Relaxed crystal structures

Cu2MgO4 (I41/amd), no spin, relaxed in r2SCAN+U:
{"group": "I4_1/amd", "origin": 2, "cell": {"a": 5.416, "c": 10.673}, "sites": [["Cu", "8c", 0, 0, 0], ["Mg", "4b", 0, 0.25, 0.375], ["O", "16h", 0, 0.0233, 0.7477]]}
